Relaxed structures: P-3m1 CaI2(0001) on P63/mmc InSe(0001)

3 cells of CaI2(0001) on 4 of InSe(0001), with [01-10] along [11-20]; the film is strained by +3.9% and +3.9% in the plane and −3.4% along its normal. The learned potential PET-MAD placed the film on the substrate, for up to three pairs of terminations. DFT then relaxed up to 6 Å on each side of the interface, with the rest of the substrate held and the rest of the film rigid, and the same atoms of each slab alone.

The interface (9 Ca, 18 I, 24 In and 24 Se atoms), relaxed in r2SCAN+rVV10:
75
Lattice="8.0513 0 0 -4.0256 6.9726 0 0 0 56" pbc="T T F"
Se 0.006 2.33 6.662
Se 4.032 2.33 6.662
Se -2.006 5.816 6.662
Se 2.019 5.816 6.662
In 2.019 1.17 7.932
In 6.044 1.17 7.932
In 0.006 4.656 7.932
In 4.032 4.656 7.932
In 2.013 1.162 10.73
In 6.038 1.162 10.73
In 0 4.648 10.73
In 4.026 4.648 10.73
Se 0 2.324 11.997
Se 4.026 2.324 11.997
Se -2.013 5.81 11.997
Se 2.013 5.81 11.997
Se 2.013 1.162 15.126
Se 6.038 1.162 15.126
Se 0 4.648 15.126
Se 4.026 4.648 15.126
In 0 2.324 16.394
In 4.026 2.324 16.394
In -2.013 5.81 16.394
In 2.013 5.81 16.394
In 0 2.324 19.185
In 4.026 2.324 19.185
In -2.013 5.81 19.185
In 2.013 5.81 19.185
Se 2.013 1.162 20.452
Se 6.038 1.162 20.452
Se 0 4.648 20.452
Se 4.026 4.648 20.452
Se 0 2.324 23.581
Se 4.026 2.324 23.581
Se -2.013 5.81 23.581
Se 2.013 5.81 23.581
In 0 4.649 24.847
In 2.014 1.166 24.852
In 6.036 1.162 24.856
In 4.027 4.646 24.853
In 2.008 1.177 27.647
In -0.003 4.638 27.638
In 4.034 4.634 27.648
In 6.019 1.144 27.652
Se -0.024 2.317 28.91
Se 4.022 2.32 28.937
Se -2.007 5.823 28.895
Se 2.015 5.784 28.913
I 5.458 0.199 32.52
I 1.454 2.509 32.523
I -2.602 4.808 32.538
Ca 2.781 0.18 34.218
Ca -1.243 2.501 34.226
Ca 2.777 4.83 34.225
I 0.099 0.181 35.899
I 4.119 2.502 35.907
I 0.095 4.832 35.898
I 5.46 0.179 39.224
I 1.434 2.503 39.224
I -2.591 4.827 39.224
Ca 2.778 0.179 40.929
Ca -1.248 2.503 40.929
Ca 2.778 4.827 40.929
I 0.094 0.179 42.629
I 4.119 2.504 42.629
I 0.094 4.828 42.629
I 5.46 0.177 45.963
I 1.434 2.501 45.963
I -2.591 4.825 45.963
Ca 2.779 0.174 47.658
Ca -1.247 2.499 47.658
Ca 2.779 4.823 47.658
I 0.096 0.177 49.338
I 4.122 2.501 49.338
I 0.096 4.825 49.338

The strained slab of P-3m1 CaI2(0001) alone (9 Ca and 18 I atoms), relaxed in r2SCAN+rVV10:
27
Lattice="8.0513 0 0 -4.0256 6.9726 0 0 0 30.24" pbc="T T F"
I 5.462 0.182 6.713
I 1.437 2.506 6.713
I -2.589 4.83 6.713
Ca 2.78 0.181 8.401
Ca -1.246 2.505 8.401
Ca 2.78 4.829 8.401
I 0.096 0.182 10.096
I 4.122 2.506 10.096
I 0.096 4.83 10.096
I 5.46 0.179 13.413
I 1.434 2.503 13.413
I -2.591 4.827 13.413
Ca 2.778 0.179 15.119
Ca -1.248 2.503 15.119
Ca 2.778 4.827 15.119
I 0.094 0.179 16.818
I 4.119 2.504 16.818
I 0.094 4.828 16.818
I 5.46 0.177 20.152
I 1.434 2.501 20.152
I -2.591 4.825 20.152
Ca 2.779 0.174 21.847
Ca -1.247 2.499 21.847
Ca 2.779 4.823 21.847
I 0.096 0.177 23.527
I 4.122 2.501 23.527
I 0.096 4.825 23.527
